Relaxed surfaces of YNi5Si3 (Pnma)

Miller indices refer to the conventional cell with roughly a = 18.6 Å, b = 3.8 Å, c = 6.6 Å. A slab's termination, or an adsorbate's site, needn't be the most stable one. Unless it was free, the lattice is the bulk crystal's, which may come from another functional.

A (100) slab (20 Ni, 12 Si and 4 Y atoms), relaxed in r2SCAN with the first 21 atoms held:
36
Lattice="3.7663 0 0 0 6.5783 0 0 0 32.8483" pbc="T T F"
Ni 2.825 2.338 11.097
Si 0.942 3.804 11.639
Si 0.942 1.032 11.87
Ni 2.825 4.041 12.949
Ni 0.942 5.692 13.136
Ni 2.825 0.887 13.339
Ni 0.942 2.538 13.526
Si 2.825 5.547 14.605
Si 2.825 2.774 14.836
Ni 0.942 4.24 15.378
Y 0.942 0.81 15.908
Ni 2.825 5.356 16.94
Ni 2.825 2.836 17.08
Si 0.942 4.09 17.645
Si 2.825 0.801 18.12
Ni 0.942 6.125 18.686
Ni 0.942 2.067 18.825
Y 2.825 4.099 19.857
Ni 2.825 0.951 20.387
Si 0.942 6.063 20.929
Si 0.942 2.257 21.16
Ni 2.825 0.386 8.024
Ni 2.825 4.513 7.984
Si 0.942 5.744 8.203
Si 2.825 2.447 8.827
Ni 0.942 3.674 9.407
Ni 0.942 1.21 9.524
Y 2.825 5.761 10.529
Ni 2.825 5.88 22.268
Ni 0.942 4.166 22.358
Ni 2.825 2.383 22.638
Ni 0.942 0.79 22.849
Si 2.825 4.317 23.88
Si 2.825 0.458 24.314
Ni 0.942 5.559 24.397
Y 0.942 2.481 25.05

A (100) slab with N added as an adsorbate (1 N, 40 Ni, 24 Si and 8 Y atoms), relaxed in r2SCAN with the first 56 atoms held:
73
Lattice="-7.5325 0 0 -3.7663 -6.5783 0 0 0 32.8483" pbc="T T F"
Ni -8.474 -2.065 6.734
Ni -4.708 -2.065 6.734
Ni -8.474 -6.192 6.774
Ni -4.708 -6.192 6.774
Si -6.591 -0.834 6.953
Si -2.825 -0.834 6.953
Si -8.474 -4.132 7.577
Si -4.708 -4.132 7.577
Ni -6.591 -2.904 8.157
Ni -2.825 -2.904 8.157
Ni -10.357 -5.368 8.274
Ni -6.591 -5.368 8.274
Y -4.708 -0.818 9.279
Y -0.942 -0.818 9.279
Ni -8.474 -4.24 9.847
Ni -4.708 -4.24 9.847
Si -6.591 -2.774 10.389
Si -2.825 -2.774 10.389
Si -10.357 -5.547 10.62
Si -6.591 -5.547 10.62
Ni -8.474 -2.538 11.699
Ni -4.708 -2.538 11.699
Ni -6.591 -0.887 11.886
Ni -2.825 -0.887 11.886
Ni -8.474 -5.692 12.089
Ni -4.708 -5.692 12.089
Ni -6.591 -4.041 12.276
Ni -2.825 -4.041 12.276
Si -4.708 -1.032 13.355
Si -0.942 -1.032 13.355
Si -8.474 -3.804 13.586
Si -4.708 -3.804 13.586
Ni -6.591 -2.338 14.128
Ni -2.825 -2.338 14.128
Y -10.357 -5.768 14.658
Y -6.591 -5.768 14.658
Ni -4.708 -1.222 15.69
Ni -0.942 -1.222 15.69
Ni -8.474 -3.743 15.83
Ni -4.708 -3.743 15.83
Si -6.591 -2.488 16.395
Si -2.825 -2.488 16.395
Si -8.474 -5.777 16.87
Si -4.708 -5.777 16.87
Ni -6.591 -0.454 17.436
Ni -2.825 -0.454 17.436
Ni -6.591 -4.511 17.575
Ni -2.825 -4.511 17.575
Y -8.474 -2.479 18.607
Y -4.708 -2.479 18.607
Ni -8.474 -5.627 19.137
Ni -4.708 -5.627 19.137
Si -6.591 -0.515 19.679
Si -2.825 -0.515 19.679
Si -6.591 -4.321 19.91
Si -2.825 -4.321 19.91
Ni -4.708 -0.718 21.013
Ni -0.942 -0.69 21.004
Ni -6.584 -2.419 21.101
Ni -2.831 -2.419 21.101
Ni -8.474 -4.162 21.325
Ni -4.708 -4.185 21.387
Ni -10.337 -5.766 21.632
Ni -6.612 -5.766 21.632
Si -8.474 -2.254 22.587
Si -4.708 -2.276 22.657
Si -8.474 -6.132 23.041
Si -4.708 -6.101 23.01
Ni -6.599 -1.039 23.132
Ni -2.816 -1.039 23.132
Y -6.645 -4.122 23.928
Y -2.771 -4.122 23.928
N -8.474 -5.137 24.468

A (100) slab with N added as an adsorbate (1 N, 40 Ni, 24 Si and 8 Y atoms), relaxed in r2SCAN with the first 56 atoms held:
73
Lattice="-7.5325 0 0 -3.7663 -6.5783 0 0 0 32.8483" pbc="T T F"
Ni -8.474 -2.065 6.734
Ni -4.708 -2.065 6.734
Ni -8.474 -6.192 6.774
Ni -4.708 -6.192 6.774
Si -6.591 -0.834 6.953
Si -2.825 -0.834 6.953
Si -8.474 -4.132 7.577
Si -4.708 -4.132 7.577
Ni -6.591 -2.904 8.157
Ni -2.825 -2.904 8.157
Ni -10.357 -5.368 8.274
Ni -6.591 -5.368 8.274
Y -4.708 -0.818 9.279
Y -0.942 -0.818 9.279
Ni -8.474 -4.24 9.847
Ni -4.708 -4.24 9.847
Si -6.591 -2.774 10.389
Si -2.825 -2.774 10.389
Si -10.357 -5.547 10.62
Si -6.591 -5.547 10.62
Ni -8.474 -2.538 11.699
Ni -4.708 -2.538 11.699
Ni -6.591 -0.887 11.886
Ni -2.825 -0.887 11.886
Ni -8.474 -5.692 12.089
Ni -4.708 -5.692 12.089
Ni -6.591 -4.041 12.276
Ni -2.825 -4.041 12.276
Si -4.708 -1.032 13.355
Si -0.942 -1.032 13.355
Si -8.474 -3.804 13.586
Si -4.708 -3.804 13.586
Ni -6.591 -2.338 14.128
Ni -2.825 -2.338 14.128
Y -10.357 -5.768 14.658
Y -6.591 -5.768 14.658
Ni -4.708 -1.222 15.69
Ni -0.942 -1.222 15.69
Ni -8.474 -3.743 15.83
Ni -4.708 -3.743 15.83
Si -6.591 -2.488 16.395
Si -2.825 -2.488 16.395
Si -8.474 -5.777 16.87
Si -4.708 -5.777 16.87
Ni -6.591 -0.454 17.436
Ni -2.825 -0.454 17.436
Ni -6.591 -4.511 17.575
Ni -2.825 -4.511 17.575
Y -8.474 -2.479 18.607
Y -4.708 -2.479 18.607
Ni -8.474 -5.627 19.137
Ni -4.708 -5.627 19.137
Si -6.591 -0.515 19.679
Si -2.825 -0.515 19.679
Si -6.591 -4.321 19.91
Si -2.825 -4.321 19.91
Ni -4.708 -0.75 21.01
Ni -0.942 -0.692 21.046
Ni -6.587 -2.425 21.159
Ni -2.829 -2.425 21.159
Ni -8.474 -4.209 21.329
Ni -4.708 -4.17 21.395
Ni -10.335 -5.771 21.575
Ni -6.614 -5.771 21.575
Si -8.474 -2.306 22.562
Si -4.708 -2.25 22.716
Si -8.474 -6.147 23.014
Si -4.708 -6.023 22.987
Ni -6.604 -0.937 23.154
Ni -2.812 -0.937 23.154
Y -6.663 -4.041 23.916
Y -2.753 -4.041 23.916
N -8.474 -2.875 24.22
